Relaxed structures: PbMn2O6

In PbMn2O6, every Mn atom was replaced by V, Cr, Ru or Re. Each began in the structure of PbMn2O6, and the atoms and the lattice relaxed within its symmetry.

PbMn2O6 (P-31m), spin-polarized, not the ground state, relaxed in r2SCAN (our DFT code):
{"group": "P-31m", "cell": {"a": 4.924, "c": 4.584}, "sites": [["Mn", "2d", "1/3", "2/3", 0.5], ["O", "6k", 0, 0.3651, 0.2749], ["Pb", "1a", 0, 0, 0]]}

PbMn2O6 (P-31m), spin-polarized, not the ground state, relaxed in SOGGA (VASP):
{"group": "P-31m", "cell": {"a": 4.915, "c": 4.612}, "sites": [["Mn", "2d", "1/3", "2/3", 0.5], ["O", "6k", 0, 0.3702, 0.2761], ["Pb", "1a", 0, 0, 0]]}

PbMn2O6 (P-31m), spin-polarized, not the ground state, relaxed in HSE12s (our DFT code):
{"group": "P-31m", "cell": {"a": 4.871, "c": 4.529}, "sites": [["Mn", "2d", "1/3", "2/3", 0.5], ["O", "6k", 0, 0.3606, 0.2757], ["Pb", "1a", 0, 0, 0]]}

PbMn2O6 (P-31m), spin-polarized, not the ground state, relaxed in HSE06 (our DFT code):
{"group": "P-31m", "cell": {"a": 4.9, "c": 4.559}, "sites": [["Mn", "2d", "1/3", "2/3", 0.5], ["O", "6k", 0, 0.3623, 0.2755], ["Pb", "1a", 0, 0, 0]]}

PbV2O6 (P-31m), unstable to distortion according to a learned potential, relaxed in SOGGA (VASP):
{"group": "P-31m", "cell": {"a": 4.957, "c": 5.248}, "sites": [["O", "6k", 0, 0.3903, 0.2974], ["Pb", "1a", 0, 0, 0], ["V", "2d", "1/3", "2/3", 0.5]]}

PbV2O6 (P-31m), unstable to distortion according to a learned potential, relaxed in HSE12s (our DFT code):
{"group": "P-31m", "cell": {"a": 4.927, "c": 5.343}, "sites": [["O", "6k", 0, 0.3961, 0.3037], ["Pb", "1a", 0, 0, 0], ["V", "2d", "1/3", "2/3", 0.5]]}

PbCr2O6 (P-31m), spin-polarized, relaxed in PBEsol (our DFT code):
{"group": "P-31m", "cell": {"a": 4.957, "c": 5.101}, "sites": [["Cr", "2d", "1/3", "2/3", 0.5], ["O", "6k", 0, 0.3902, 0.2983], ["Pb", "1a", 0, 0, 0]]}

PbCr2O6 (P-31m), spin-polarized, relaxed in SOGGA (VASP):
{"group": "P-31m", "cell": {"a": 4.95, "c": 5.062}, "sites": [["Cr", "2d", "1/3", "2/3", 0.5], ["O", "6k", 0, 0.3891, 0.2966], ["Pb", "1a", 0, 0, 0]]}

PbCr2O6 (P-31m), spin-polarized, relaxed in HSE12s (our DFT code):
{"group": "P-31m", "cell": {"a": 4.942, "c": 4.96}, "sites": [["Cr", "2d", "1/3", "2/3", 0.5], ["O", "6k", 0, 0.391, 0.2903], ["Pb", "1a", 0, 0, 0]]}

PbCr2O6 (P-31m), spin-polarized, relaxed in HSE06 (our DFT code):
{"group": "P-31m", "cell": {"a": 4.953, "c": 5.287}, "sites": [["Cr", "2d", "1/3", "2/3", 0.5], ["O", "6k", 0, 0.422, 0.2964], ["Pb", "1a", 0, 0, 0]]}

PbRu2O6 (P-31m), relaxed in SOGGA (VASP):
{"group": "P-31m", "cell": {"a": 5.245, "c": 4.942}, "sites": [["O", "6k", 0, 0.3832, 0.2936], ["Pb", "1a", 0, 0, 0], ["Ru", "2d", "1/3", "2/3", 0.5]]}

PbRu2O6 (P-31m), relaxed in HSE12s (our DFT code):
{"group": "P-31m", "cell": {"a": 5.206, "c": 5.013}, "sites": [["O", "6k", 0, 0.3855, 0.2992], ["Pb", "1a", 0, 0, 0], ["Ru", "2d", "1/3", "2/3", 0.5]]}

PbRu2O6 (P-31m), relaxed in HSE06 (our DFT code):
{"group": "P-31m", "cell": {"a": 5.224, "c": 5.078}, "sites": [["O", "6k", 0, 0.3836, 0.3004], ["Pb", "1a", 0, 0, 0], ["Ru", "2d", "1/3", "2/3", 0.5]]}

PbRe2O6 (P-31m), spin-polarized, relaxed in PBEsol (our DFT code) (doubtful):
{"group": "P-31m", "cell": {"a": 5.322, "c": 5.117}, "sites": [["O", "6k", 0, 0.3817, 0.2997], ["Pb", "1a", 0, 0, 0], ["Re", "2d", "1/3", "2/3", 0.5]]}

PbRe2O6 (P-31m), spin-polarized, relaxed in SOGGA (VASP) (doubtful):
{"group": "P-31m", "cell": {"a": 5.33, "c": 5.099}, "sites": [["O", "6k", 0, 0.3804, 0.2972], ["Pb", "1a", 0, 0, 0], ["Re", "2d", "1/3", "2/3", 0.5]]}

PbRe2O6 (P-31m), spin-polarized, relaxed in HSE12s (our DFT code):
{"group": "P-31m", "cell": {"a": 5.289, "c": 5.211}, "sites": [["O", "6k", 0, 0.3887, 0.2978], ["Pb", "1a", 0, 0, 0], ["Re", "2d", "1/3", "2/3", 0.5]]}

PbRe2O6 (P-31m), spin-polarized, relaxed in HSE06 (our DFT code):
{"group": "P-31m", "cell": {"a": 5.308, "c": 5.237}, "sites": [["O", "6k", 0, 0.3884, 0.2977], ["Pb", "1a", 0, 0, 0], ["Re", "2d", "1/3", "2/3", 0.5]]}

PbRu2O6 (P-31m), held on the lattice of PbMn2O6, relaxed in r2SCAN (our DFT code):
{"group": "P-31m", "cell": {"a": 4.924, "c": 4.584}, "sites": [["O", "6k", 0, 0.3583, 0.2579], ["Pb", "1a", 0, 0, 0], ["Ru", "2d", "1/3", "2/3", 0.5]]}

PbRu2O6 (P-31m), held on the lattice of PbMn2O6, relaxed in PBEsol (our DFT code):
{"group": "P-31m", "cell": {"a": 4.919, "c": 4.647}, "sites": [["O", "6k", 0, 0.3622, 0.2618], ["Pb", "1a", 0, 0, 0], ["Ru", "2d", "1/3", "2/3", 0.5]]}

PbRu2O6 (P-31m), held on the lattice of PbMn2O6, relaxed in SOGGA (VASP):
{"group": "P-31m", "cell": {"a": 4.915, "c": 4.612}, "sites": [["O", "6k", 0, 0.362, 0.2602], ["Pb", "1a", 0, 0, 0], ["Ru", "2d", "1/3", "2/3", 0.5]]}

PbRu2O6 (P-31m), held on the lattice of PbMn2O6, relaxed in HSE12s (our DFT code):
{"group": "P-31m", "cell": {"a": 4.872, "c": 4.528}, "sites": [["O", "6k", 0, 0.3555, 0.2539], ["Pb", "1a", 0, 0, 0], ["Ru", "2d", "1/3", "2/3", 0.5]]}

PbRu2O6 (P-31m), held on the lattice of PbMn2O6, relaxed in HSE06 (our DFT code):
{"group": "P-31m", "cell": {"a": 4.899, "c": 4.559}, "sites": [["O", "6k", 0, 0.3566, 0.2542], ["Pb", "1a", 0, 0, 0], ["Ru", "2d", "1/3", "2/3", 0.5]]}
